Relaxed structures from a DFT study of these cases:
- (cyclopentadienyl)tris(dimethylamido)hafnium adsorbed on a full inhibitor layer of pivalic acid (bound by tBuCOOH + OH* → C5H9O2* + H2O; 2.8 per nm²) on amorphous SiO2 with 4.1 OH per nm²
- the reaction O-H* + HfCp(NMe2)3 → O-Hf(C5H5)(NMe2)2* + HNMe2 (HfCp(NMe2)3 = (cyclopentadienyl)tris(dimethylamido)hafnium) at a full inhibitor layer of pivalic acid (bound by tBuCOOH + OH* → C5H9O2* + H2O; 2.8 per nm²) on amorphous SiO2 with 4.1 OH per nm²
- the reaction [C5H9O2]* + HfCp(NMe2)3 → NMe2* + [C5H9O2]Hf(C5H5)(NMe2)2 (HfCp(NMe2)3 = (cyclopentadienyl)tris(dimethylamido)hafnium) at a full inhibitor layer of pivalic acid (bound by tBuCOOH + OH* → C5H9O2* + H2O; 2.8 per nm²) on amorphous SiO2 with 4.1 OH per nm²
- (cyclopentadienyl)tris(dimethylamido)hafnium adsorbed on a full inhibitor layer of pivalic acid (bound by tBuCOOH + OH* → C5H9O2* + H2O; 2.8 per nm²), less one molecule per cell, on amorphous SiO2 with 4.1 OH per nm²
- the reaction O-H* + HfCp(NMe2)3 → O-Hf(C5H5)(NMe2)2* + HNMe2 (HfCp(NMe2)3 = (cyclopentadienyl)tris(dimethylamido)hafnium) at a full inhibitor layer of pivalic acid (bound by tBuCOOH + OH* → C5H9O2* + H2O; 2.8 per nm²), less one molecule per cell, on amorphous SiO2 with 4.1 OH per nm²
- the reaction [C5H9O2]* + HfCp(NMe2)3 → NMe2* + [C5H9O2]Hf(C5H5)(NMe2)2 (HfCp(NMe2)3 = (cyclopentadienyl)tris(dimethylamido)hafnium) at a full inhibitor layer of pivalic acid (bound by tBuCOOH + OH* → C5H9O2* + H2O; 2.8 per nm²), less one molecule per cell, on amorphous SiO2 with 4.1 OH per nm²

They can include metastable forms and reference structures, such as a clean host or a free molecule. Learned potentials proposed many of the starting structures, and made any amorphous part.

A slab (C26H59HfN3O63Si29), relaxed in r2SCAN+rVV10 with the first 34 atoms held:
181
Lattice="12.0481 0 0 -0.1842 12.0409 0 0 0 30" pbc="T T F"
H 6.495 8.504 6
H 1.397 2.37 6.221
H 5.891 4.253 6.189
H 11.44 11.547 6.236
O 0.269 11.591 6.618
O 0.771 2.226 6.933
O 8.161 3.645 7.092
H 10.633 4.226 7.212
Si 6.606 3.958 7.436
Si 6.571 8.685 7.449
Si 0.771 0.764 7.654
O 7.192 10.182 7.744
H 2.94 4.14 7.884
Si 9.444 3.98 8.027
O 5.941 2.668 8.148
O 7.549 7.546 8.092
O 5.076 8.57 8.086
O 2.237 0.405 8.21
O 6.488 5.182 8.481
O 9.145 0.083 8.704
O 11.695 0.874 8.784
O 9.067 5.368 8.81
O 3.884 10.753 8.875
O 9.703 2.679 8.951
Si 7.654 6.183 8.968
Si 7.948 10.878 9.001
Si 3.326 0.06 9.346
Si 10.2 1.178 9.301
Si 4.285 9.267 9.312
O 8.806 9.659 9.647
O 2.968 8.441 9.835
O 6.863 11.426 10.101
O 5.329 9.28 10.562
O 2.308 11.819 10.685
Si 3.006 4.304 9.335
O 2.996 5.898 9.483
O 4.468 1.166 9.659
Si 5.356 2.518 9.663
O 4.38 3.752 9.984
O 1.801 3.603 10.164
O 7.32 6.461 10.518
Si 2.844 7.03 10.596
O 6.521 2.617 10.802
O 10.335 1.098 10.897
Si 9.197 9.485 11.214
O 1.411 6.806 11.325
O 10.673 10.045 11.467
O 11.728 3.283 11.552
O 4.138 7.038 11.591
Si 1.296 3.329 11.683
O 9.026 7.976 11.734
Si 7.096 11.492 11.706
O 9.029 3.179 11.76
Si 10.445 2.374 11.9
Si 4.992 8.392 11.925
Si 7.599 2.441 11.998
Si 7.702 7.062 11.961
Si 2.011 0.305 12.132
O 7.947 0.864 12.072
O 8.165 10.357 12.108
O 1.969 1.938 12.222
O 0.317 11.851 12.354
O 6.431 7.934 12.518
O 1.686 4.586 12.663
O 5.85 11.316 12.719
Si 1.159 6.131 12.79
Si 11.438 10.611 12.769
O 4.019 9.255 12.887
O 8.093 5.904 12.996
O 0.302 9.373 13.249
O 2.757 11.626 13.251
O 10.714 1.787 13.362
O 11.698 6.148 13.394
O 7.09 2.78 13.505
O 1.932 7.191 13.773
O 10.368 11.215 13.861
Si 3.373 10.292 13.956
Si 1.137 8.511 14.343
H 7.888 10.163 14.311
Si 10.31 0.684 14.439
Si 5.949 11.292 14.372
Si 8.548 5.736 14.542
O 9.155 4.261 14.735
Si 7.409 1.868 14.82
O 6.241 0.764 14.912
O 8.797 1.019 14.884
H 4.659 5.333 14.923
O 9.687 6.828 14.946
O 2.269 9.532 14.877
O 7.139 10.337 14.889
Si 11.291 6.554 14.954
O 4.547 10.752 14.95
H 5.276 7.758 15.157
O 7.139 6.086 15.325
O 0.019 7.944 15.36
O 11.834 2.915 15.618
H 9.374 3.93 15.635
O 11.32 0.753 15.749
H 11.815 4.524 15.888
H 2.425 0.793 16.006
C 4.427 5.29 15.989
O 11.799 5.492 16.033
H 9.972 9.492 15.986
H 3.369 5.534 16.119
C 11.986 1.849 16.168
O 7.258 2.749 16.187
C 5.038 7.71 16.22
H 4.592 4.269 16.341
H 3.987 7.975 16.355
C 6.731 5.907 16.597
H 5.645 8.457 16.735
H 1.182 11.586 16.696
H 2.174 3.247 16.823
C 5.276 6.303 16.779
C 1.868 0.491 16.898
H 8.2 8.218 16.896
C 10.146 9.955 16.968
H 11.204 10.211 17.039
H 9.562 10.89 16.993
O 9.259 3.058 17.137
C 0.871 1.58 17.326
C 8.098 2.739 17.256
O 7.455 5.452 17.45
H 7.524 0.192 17.669
H 2.59 0.33 17.701
H 5.513 1.711 17.724
C 1.609 2.869 17.677
H 1.226 7.966 17.651
H 2.165 9.461 17.711
C 8.371 8.679 17.879
H 7.703 9.555 17.937
H 0.912 3.645 17.997
H 9.894 5.816 18.02
N 9.757 9.067 18.042
H 11.602 0.146 18.326
C 4.916 6.263 18.26
C 1.695 8.682 18.33
H 5.636 3.349 18.378
H 0.483 5.913 18.447
H 3.853 6.481 18.379
C 0.031 1.107 18.524
C 7.478 2.211 18.529
C 5.954 2.316 18.517
H 2.306 2.675 18.495
H 8.968 0.611 18.614
C 7.884 0.723 18.555
H 8.061 7.967 18.647
H 5.117 5.287 18.699
H 11.313 1.846 18.768
H 5.485 7.006 18.822
H 2.508 8.167 18.867
C 10.377 6.01 18.965
C 11.771 6.059 19.198
N 0.729 9.251 19.248
H 7.437 0.255 19.434
H 0.685 0.991 19.389
H 5.567 1.965 19.476
H 1.895 10.984 19.546
Hf 10.929 8.429 19.587
C 8.071 2.945 19.73
H 9.16 2.912 19.717
H 7.769 3.993 19.722
H 8.734 10.544 20.047
C 1.384 10.2 20.125
C 9.724 6.269 20.19
H 8.655 6.31 20.344
C -0.069 6.332 20.574
H 7.716 2.479 20.651
H 2.155 9.716 20.747
H 0.661 10.683 20.782
H 0.89 6.441 21.06
N 10.273 9.619 21.113
C 9.154 10.533 21.051
C 10.714 6.465 21.186
H 9.458 11.562 21.305
H 8.355 10.251 21.757
H 10.528 6.685 22.226
H 11.691 8.898 22.493
C 10.81 9.544 22.453
H 11.12 10.538 22.811
H 10.074 9.157 23.176

A slab (C26H59HfN3O63Si29), relaxed in r2SCAN+rVV10 with the first 34 atoms held:
181
Lattice="12.0481 0 0 -0.1842 12.0409 0 0 0 30" pbc="T T F"
H 6.495 8.504 6
H 1.397 2.37 6.221
H 5.891 4.253 6.189
H 11.44 11.547 6.236
O 0.269 11.591 6.618
O 0.771 2.226 6.933
O 8.161 3.645 7.092
H 10.633 4.226 7.212
Si 6.606 3.958 7.436
Si 6.571 8.685 7.449
Si 0.771 0.764 7.654
O 7.192 10.182 7.744
H 2.94 4.14 7.884
Si 9.444 3.98 8.027
O 5.941 2.668 8.148
O 7.549 7.546 8.092
O 5.076 8.57 8.086
O 2.237 0.405 8.21
O 6.488 5.182 8.481
O 9.145 0.083 8.704
O 11.695 0.874 8.784
O 9.067 5.368 8.81
O 3.884 10.753 8.875
O 9.703 2.679 8.951
Si 7.654 6.183 8.968
Si 7.948 10.878 9.001
Si 3.326 0.06 9.346
Si 10.2 1.178 9.301
Si 4.285 9.267 9.312
O 8.806 9.659 9.647
O 2.968 8.441 9.835
O 6.863 11.426 10.101
O 5.329 9.28 10.562
O 2.308 11.819 10.685
Si 3.009 4.302 9.331
O 3.005 5.896 9.472
O 4.47 1.164 9.658
Si 5.356 2.517 9.662
O 4.378 3.749 9.987
O 1.8 3.597 10.153
O 7.304 6.465 10.51
Si 2.845 7.026 10.585
O 6.523 2.622 10.798
O 10.324 1.094 10.903
Si 9.19 9.489 11.222
O 1.402 6.79 11.293
O 11.725 3.267 11.541
O 10.659 10.042 11.519
O 4.132 7.035 11.587
Si 1.294 3.312 11.668
O 9.012 7.976 11.731
Si 7.085 11.498 11.706
O 9.027 3.18 11.765
Si 10.439 2.369 11.907
Si 7.686 7.066 11.95
Si 4.986 8.391 11.922
Si 7.591 2.452 12.002
Si 1.999 0.286 12.136
O 7.928 0.872 12.089
O 8.149 10.36 12.109
O 1.965 1.924 12.213
O 0.301 11.847 12.349
O 6.423 7.934 12.52
O 1.672 4.572 12.649
O 5.827 11.323 12.702
Si 1.142 6.118 12.755
Si 11.421 10.628 12.822
O 4.024 9.251 12.888
O 8.058 5.887 12.971
O 2.742 11.594 13.244
O 11.672 6.137 13.347
O 0.267 9.38 13.319
O 10.708 1.833 13.396
O 7.078 2.821 13.503
O 1.911 7.166 13.741
O 10.332 11.262 13.883
Si 3.363 10.274 13.964
H 7.89 10.231 14.3
Si 1.14 8.483 14.352
Si 5.924 11.32 14.354
Si 10.27 0.723 14.473
Si 8.501 5.766 14.52
Si 7.354 1.897 14.818
O 9.129 4.305 14.779
O 6.179 0.806 14.866
O 8.751 1.07 14.891
H 2.305 2.324 14.923
Si 11.244 6.54 14.896
O 9.653 6.867 14.869
O 2.314 9.446 14.881
O 7.146 10.414 14.882
O 4.538 10.762 14.947
H 0.733 3.112 15.114
H 4.547 5.732 15.15
O 7.101 6.128 15.308
H 5.48 8.057 15.301
O 0.041 7.857 15.371
O 0.706 11.702 15.498
C 1.613 2.752 15.65
H 9.17 3.956 15.707
O 11.177 1.017 15.814
H 11.196 4.553 15.901
C 0.437 0.669 15.98
O 11.663 5.391 15.954
H 2.089 3.613 16.124
O 7.19 2.756 16.21
C 4.422 5.709 16.233
C 5.326 8.045 16.379
H 3.094 0.582 16.507
H 3.412 6.057 16.469
H 4.514 4.674 16.572
C 6.839 6.113 16.636
H 4.33 8.436 16.593
H 11.026 9.96 16.587
C 1.244 1.712 16.729
H 6.062 8.713 16.831
C 5.441 6.62 16.936
O 9.185 3.159 17.126
H 9.432 7.877 17.181
C 2.52 1.086 17.286
C 8.059 2.729 17.255
H 1.022 8.872 17.336
O 7.657 5.734 17.439
C 10.357 9.889 17.432
H 6.129 0.754 17.533
H 11.557 2.804 17.504
H 2.127 10.234 17.556
H 3.141 1.87 17.725
C 9.516 8.795 17.741
H 7.762 0.093 17.772
C 0.442 2.368 17.854
C 1.752 9.312 18.019
H 2.288 0.359 18.066
H 2.6 8.609 18.076
C 6.983 0.722 18.21
H 5.561 3.097 18.234
H 1.043 3.16 18.306
H 10.441 5.362 18.392
H 0.829 5.718 18.367
C 5.2 6.625 18.441
C 10.176 10.875 18.434
C 7.498 2.137 18.523
H 10.684 11.828 18.479
H 0.204 1.643 18.636
H 4.21 7.038 18.645
H 5.241 5.619 18.858
C 8.817 9.104 18.93
C 6.336 3.02 18.998
H 5.941 7.237 18.956
H 6.665 0.252 19.142
H 6.689 4.022 19.243
H 9.433 1.484 19.257
C 10.402 5.922 19.337
C 0.713 6.218 19.341
N 1.165 9.524 19.325
H 9.424 6.399 19.394
N 11.477 6.89 19.437
H 8.11 8.462 19.437
C 9.226 10.388 19.361
H 1.531 6.928 19.468
C 8.595 2.101 19.583
Hf 11.292 8.911 19.611
H 8.971 3.103 19.79
H 5.896 2.571 19.891
H 2.549 11.006 19.944
H 0.811 5.445 20.12
H 10.467 5.185 20.154
H 8.874 10.902 20.244
C 2.133 10.038 20.266
H 2.987 9.35 20.373
H 8.192 1.68 20.505
H 1.68 10.168 21.249
H 11.124 11.265 21.423
N 11.135 9.169 21.626
H 11.149 7.159 22.21
C 10.992 10.494 22.189
C 11.033 8.151 22.649
H 10.005 10.648 22.654
H 11.748 10.681 22.967
H 10.06 8.187 23.164
H 11.808 8.278 23.419

A slab (C26H59HfN3O63Si29), relaxed in r2SCAN+rVV10 with the first 34 atoms held:
181
Lattice="12.0481 0 0 -0.1842 12.0409 0 0 0 30" pbc="T T F"
H 6.495 8.504 6
H 1.397 2.37 6.221
H 5.891 4.253 6.189
H 11.44 11.547 6.236
O 0.269 11.591 6.618
O 0.771 2.226 6.933
O 8.161 3.645 7.092
H 10.633 4.226 7.212
Si 6.606 3.958 7.436
Si 6.571 8.685 7.449
Si 0.771 0.764 7.654
O 7.192 10.182 7.744
H 2.94 4.14 7.884
Si 9.444 3.98 8.027
O 5.941 2.668 8.148
O 7.549 7.546 8.092
O 5.076 8.57 8.086
O 2.237 0.405 8.21
O 6.488 5.182 8.481
O 9.145 0.083 8.704
O 11.695 0.874 8.784
O 9.067 5.368 8.81
O 3.884 10.753 8.875
O 9.703 2.679 8.951
Si 7.654 6.183 8.968
Si 7.948 10.878 9.001
Si 3.326 0.06 9.346
Si 10.2 1.178 9.301
Si 4.285 9.267 9.312
O 8.806 9.659 9.647
O 2.968 8.441 9.835
O 6.863 11.426 10.101
O 5.329 9.28 10.562
O 2.308 11.819 10.685
Si 3.006 4.304 9.335
O 2.992 5.898 9.484
O 4.468 1.166 9.66
Si 5.357 2.518 9.664
O 4.381 3.753 9.985
O 1.802 3.601 10.165
O 7.319 6.463 10.517
Si 2.843 7.031 10.597
O 6.521 2.617 10.805
O 10.334 1.097 10.897
Si 9.198 9.484 11.214
O 1.41 6.81 11.328
O 10.674 10.045 11.468
O 11.726 3.281 11.552
O 4.137 7.037 11.591
Si 1.295 3.329 11.684
O 9.028 7.976 11.733
Si 7.096 11.492 11.706
O 9.028 3.178 11.761
Si 10.444 2.372 11.9
Si 4.992 8.392 11.924
Si 7.598 2.44 12.001
Si 7.701 7.063 11.959
Si 2.011 0.304 12.133
O 7.946 0.863 12.074
O 8.165 10.356 12.109
O 1.969 1.938 12.224
O 0.318 11.851 12.356
O 6.431 7.935 12.518
O 1.683 4.586 12.663
O 5.85 11.314 12.719
Si 1.156 6.132 12.792
Si 11.439 10.611 12.771
O 4.018 9.253 12.887
O 8.09 5.903 12.994
O 0.304 9.373 13.251
O 2.758 11.624 13.251
O 10.712 1.785 13.361
O 11.695 6.15 13.395
O 7.092 2.778 13.511
O 1.93 7.188 13.777
O 10.367 11.213 13.864
Si 3.374 10.29 13.957
Si 1.137 8.511 14.346
H 7.889 10.163 14.302
Si 10.31 0.684 14.442
Si 5.951 11.291 14.372
Si 8.54 5.746 14.542
O 9.139 4.27 14.745
Si 7.41 1.867 14.828
O 6.243 0.762 14.914
O 8.8 1.02 14.893
O 9.68 6.839 14.94
O 2.272 9.53 14.879
O 7.146 10.34 14.888
H 4.603 5.396 15.018
Si 11.284 6.56 14.954
O 4.55 10.749 14.95
H 5.261 7.801 15.231
O 7.126 6.108 15.317
O 0.017 7.946 15.363
O 11.801 2.925 15.623
H 9.361 3.941 15.646
O 11.329 0.754 15.745
H 11.795 4.526 15.89
H 2.414 0.77 15.963
O 11.782 5.496 16.035
H 10.006 9.544 16.044
C 4.423 5.349 16.094
C 11.985 1.857 16.161
O 7.25 2.741 16.199
H 3.377 5.607 16.278
C 5.082 7.758 16.306
H 4.59 4.323 16.431
H 4.045 8.043 16.498
C 6.763 5.931 16.603
H 2.204 3.24 16.735
H 1.175 11.586 16.699
C 5.324 6.344 16.85
H 5.732 8.492 16.786
C 1.873 0.491 16.872
H 8.256 8.239 16.936
C 10.188 9.984 17.035
O 9.252 3.048 17.148
H 11.246 10.245 17.102
H 9.599 10.915 17.09
C 0.896 1.598 17.298
C 8.088 2.74 17.269
O 7.518 5.466 17.424
C 1.655 2.886 17.609
H 2.611 0.34 17.663
H 5.534 1.651 17.727
H 1.279 7.949 17.672
H 2.18 9.467 17.664
H 7.597 0.189 17.793
H 0.974 3.675 17.929
C 8.434 8.668 17.934
H 7.755 9.532 18.033
H 9.88 5.838 18.108
N 9.817 9.067 18.092
H 11.617 0.206 18.343
H 5.579 3.307 18.346
C 5.034 6.298 18.347
C 1.752 8.692 18.318
H 2.368 2.7 18.415
H 0.488 5.913 18.395
C 0.074 1.156 18.522
C 5.937 2.291 18.514
H 3.979 6.517 18.519
C 7.463 2.245 18.553
H 9.012 0.711 18.73
C 7.925 0.776 18.656
H 8.145 7.923 18.679
H 11.38 1.916 18.779
H 5.258 5.319 18.77
H 2.597 8.211 18.839
H 5.632 7.038 18.884
C 10.414 6.022 19.028
C 11.819 6.059 19.188
N 0.803 9.261 19.253
H 0.746 1.03 19.373
H 5.546 1.946 19.474
H 1.946 11.018 19.489
H 7.487 0.332 19.552
Hf 11.014 8.432 19.619
C 8.009 3.054 19.73
H 9.099 3.051 19.742
H 7.679 4.091 19.664
C 1.463 10.238 20.095
H 8.845 10.576 20.102
C 9.828 6.278 20.288
H 8.769 6.324 20.5
C 0.054 6.325 20.551
H 7.646 2.623 20.665
H 2.258 9.779 20.708
H 0.748 10.721 20.761
H 1.039 6.424 20.986
N 10.386 9.63 21.148
C 9.281 10.561 21.101
C 10.871 6.464 21.23
H 9.606 11.586 21.346
H 8.489 10.296 21.82
H 10.742 6.676 22.281
H 11.826 8.902 22.499
C 10.955 9.563 22.476
H 11.292 10.555 22.815
H 10.232 9.195 23.223

A slab (C15H36O63Si29), relaxed in r2SCAN+rVV10 with the first 34 atoms held:
143
Lattice="12.0481 0 0 -0.1842 12.0409 0 0 0 27.5" pbc="T T F"
H 6.495 8.504 6
H 1.397 2.37 6.221
H 5.891 4.253 6.189
H 11.44 11.547 6.235
O 0.269 11.591 6.618
O 0.771 2.226 6.933
O 8.161 3.645 7.092
H 10.633 4.226 7.212
Si 6.606 3.958 7.436
Si 6.571 8.685 7.449
Si 0.771 0.764 7.654
O 7.192 10.182 7.743
H 2.94 4.14 7.884
Si 9.444 3.98 8.027
O 5.941 2.668 8.148
O 7.549 7.546 8.092
O 5.076 8.57 8.086
O 2.237 0.405 8.21
O 6.488 5.182 8.481
O 9.145 0.083 8.704
O 11.695 0.874 8.784
O 9.067 5.368 8.81
O 3.884 10.753 8.875
O 9.703 2.679 8.951
Si 7.654 6.183 8.968
Si 7.948 10.878 9
Si 3.326 0.06 9.347
Si 10.2 1.178 9.301
Si 4.285 9.267 9.312
O 8.806 9.659 9.647
O 2.968 8.441 9.835
O 6.863 11.426 10.101
O 5.329 9.28 10.562
O 2.308 11.819 10.685
Si 3.014 4.305 9.334
O 3.011 5.899 9.478
O 4.469 1.164 9.66
Si 5.362 2.515 9.668
O 4.385 3.749 9.988
O 1.805 3.614 10.165
O 7.321 6.456 10.52
Si 2.846 7.029 10.592
O 6.518 2.604 10.821
O 10.333 1.1 10.898
Si 9.194 9.476 11.211
O 1.409 6.799 11.31
O 11.723 3.289 11.542
O 10.669 10.044 11.45
O 4.135 7.038 11.593
Si 1.291 3.337 11.679
O 9.024 7.97 11.734
Si 7.097 11.487 11.706
O 9.024 3.173 11.774
Si 10.445 2.376 11.9
Si 4.987 8.395 11.924
Si 7.599 2.429 12.02
Si 7.696 7.059 11.965
Si 2.004 0.31 12.126
O 7.955 0.851 12.085
O 8.157 10.343 12.106
O 1.961 1.943 12.218
O 0.31 11.856 12.344
O 6.426 7.938 12.518
O 1.674 4.59 12.667
O 5.845 11.311 12.712
Si 1.148 6.141 12.781
Si 11.432 10.612 12.751
O 4.009 9.261 12.879
O 8.068 5.913 13.02
O 0.299 9.377 13.228
O 2.751 11.637 13.247
O 10.733 1.794 13.364
O 11.69 6.163 13.384
O 7.107 2.754 13.537
O 1.922 7.205 13.758
O 10.353 11.209 13.837
Si 3.367 10.3 13.948
H 5.046 5.634 14.081
H 7.828 10.052 14.231
Si 1.127 8.524 14.332
Si 10.335 0.676 14.432
Si 5.955 11.27 14.364
Si 8.527 5.774 14.573
O 9.099 4.29 14.789
H 3.475 5.336 14.836
O 6.283 0.727 14.925
O 8.847 1.036 14.936
Si 7.435 1.848 14.858
Si 11.286 6.573 14.948
O 9.689 6.857 14.927
O 2.255 9.55 14.866
O 7.143 10.3 14.859
O 4.543 10.755 14.942
H 4.789 4.17 15.048
C 4.553 5.235 14.968
H 2.439 1.421 15.097
H 5.312 7.875 15.193
O 7.174 6.176 15.395
O 0.015 7.963 15.355
H 2.251 3.104 15.63
O 11.441 0.693 15.675
H 9.302 3.977 15.704
O 11.548 2.904 15.804
H 11.687 4.543 15.94
H 3.689 7.683 15.884
C 2.381 2.075 15.969
O 11.807 5.509 16.02
C 4.75 7.499 16.048
C 12.015 1.831 16.11
O 7.234 2.692 16.239
C 4.972 5.993 16.238
H 3.331 2.001 16.504
C 6.455 5.767 16.467
H 1.349 11.571 16.54
C 1.238 1.656 16.916
H 5.06 8.061 16.932
O 9.166 3.247 17.221
C 8.058 2.777 17.317
H 3.111 5.731 17.28
C 1.446 0.218 17.381
C 4.165 5.488 17.429
H 4.251 4.406 17.529
O 6.965 5.311 17.456
H 7.452 0.181 17.625
H 5.501 1.798 17.823
H 1.048 3.648 17.78
H 2.369 0.161 17.961
H 0.44 11.918 18.014
C 1.188 2.618 18.108
H 8.997 0.558 18.412
H 4.501 5.945 18.361
C 7.913 0.669 18.486
C 7.51 2.156 18.581
C 5.99 2.274 18.674
H 2.13 2.554 18.657
H 5.692 3.321 18.714
H 0.375 2.36 18.789
H 7.575 0.155 19.388
H 5.652 1.779 19.587
H 9.259 2.718 19.742
C 8.175 2.812 19.79
H 7.926 3.872 19.832
H 7.82 2.331 20.703

A slab (C15H36O63Si29), relaxed in r2SCAN+rVV10 with the first 34 atoms held:
143
Lattice="12.0481 0 0 -0.1842 12.0409 0 0 0 27.5" pbc="T T F"
H 6.495 8.504 6
H 1.397 2.37 6.221
H 5.891 4.253 6.189
H 11.44 11.547 6.235
O 0.269 11.591 6.618
O 0.771 2.226 6.933
O 8.161 3.645 7.092
H 10.633 4.226 7.212
Si 6.606 3.958 7.436
Si 6.571 8.685 7.449
Si 0.771 0.764 7.654
O 7.192 10.182 7.743
H 2.94 4.14 7.884
Si 9.444 3.98 8.027
O 5.941 2.668 8.148
O 7.549 7.546 8.092
O 5.076 8.57 8.086
O 2.237 0.405 8.21
O 6.488 5.182 8.481
O 9.145 0.083 8.704
O 11.695 0.874 8.784
O 9.067 5.368 8.81
O 3.884 10.753 8.875
O 9.703 2.679 8.951
Si 7.654 6.183 8.968
Si 7.948 10.878 9
Si 3.326 0.06 9.347
Si 10.2 1.178 9.301
Si 4.285 9.267 9.312
O 8.806 9.659 9.647
O 2.968 8.441 9.835
O 6.863 11.426 10.101
O 5.329 9.28 10.562
O 2.308 11.819 10.685
Si 3.006 4.305 9.335
O 2.996 5.898 9.483
O 4.469 1.166 9.66
Si 5.358 2.519 9.666
O 4.38 3.752 9.984
O 1.802 3.605 10.167
O 7.318 6.464 10.516
Si 2.845 7.03 10.597
O 6.518 2.618 10.812
O 10.334 1.098 10.897
Si 9.198 9.484 11.213
O 1.414 6.805 11.329
O 10.673 10.047 11.461
O 11.727 3.282 11.553
O 4.14 7.037 11.59
Si 1.296 3.33 11.686
O 9.027 7.976 11.732
Si 7.096 11.491 11.706
O 9.028 3.176 11.764
Si 10.445 2.373 11.9
Si 4.993 8.392 11.924
Si 7.598 2.439 12.007
Si 7.702 7.062 11.959
Si 2.011 0.306 12.131
O 7.946 0.861 12.073
O 8.165 10.356 12.109
O 1.971 1.939 12.223
O 0.317 11.854 12.35
O 6.432 7.936 12.519
O 1.686 4.585 12.668
O 5.849 11.314 12.72
Si 1.158 6.131 12.794
Si 11.447 10.606 12.76
O 4.018 9.253 12.888
O 8.091 5.902 12.99
O 0.32 9.368 13.222
O 2.757 11.625 13.248
O 10.718 1.779 13.359
O 11.697 6.151 13.396
O 7.101 2.768 13.523
O 1.929 7.188 13.781
O 10.386 11.199 13.868
Si 3.371 10.291 13.954
Si 1.133 8.513 14.339
H 7.851 10.11 14.278
Si 10.324 0.671 14.434
H 4.795 5.503 14.427
Si 5.948 11.287 14.373
Si 8.55 5.733 14.537
O 9.166 4.261 14.713
Si 7.427 1.848 14.831
O 6.248 0.755 14.921
O 8.811 0.993 14.882
O 9.679 6.837 14.931
O 2.263 9.535 14.876
O 7.14 10.333 14.887
Si 11.282 6.566 14.954
O 4.543 10.754 14.95
H 5.357 7.826 15.197
O 7.149 6.062 15.326
C 4.438 5.239 15.423
O 0.001 7.966 15.351
H 3.358 5.401 15.454
O 11.907 2.903 15.587
H 9.399 3.929 15.612
H 4.632 4.176 15.592
O 11.334 0.751 15.745
H 2.592 1.215 15.768
H 11.818 4.547 15.877
O 11.782 5.507 16.04
C -0.003 1.834 16.132
O 7.305 2.698 16.223
C 4.927 7.59 16.17
H 3.862 7.829 16.152
H 1.542 11.776 16.232
C 6.591 5.788 16.525
C 5.104 6.103 16.508
C 2.112 0.688 16.596
H 5.406 8.228 16.915
H 2.063 3.411 16.958
O 9.333 3.089 17.085
C 0.995 1.537 17.231
C 8.194 2.712 17.248
H 2.875 0.48 17.349
O 7.221 5.348 17.453
H 7.409 0.167 17.578
C 1.564 2.855 17.752
H 5.605 1.934 17.888
C 4.486 5.798 17.868
H 3.442 6.117 17.869
H 11.805 11.834 18.004
H 4.511 4.729 18.08
H 0.778 3.491 18.164
H 9.029 0.42 18.25
C 7.965 0.609 18.407
C 0.32 0.75 18.359
C 7.676 2.121 18.539
H 2.292 2.649 18.538
C 6.177 2.346 18.72
H 5.013 6.318 18.67
H 11.54 1.318 18.789
H 5.962 3.41 18.803
H 1.051 0.562 19.148
H 7.655 0.111 19.327
H 5.851 1.852 19.638
H 9.525 2.545 19.605
C 8.454 2.715 19.712
H 8.284 3.79 19.775
H 8.119 2.251 20.641
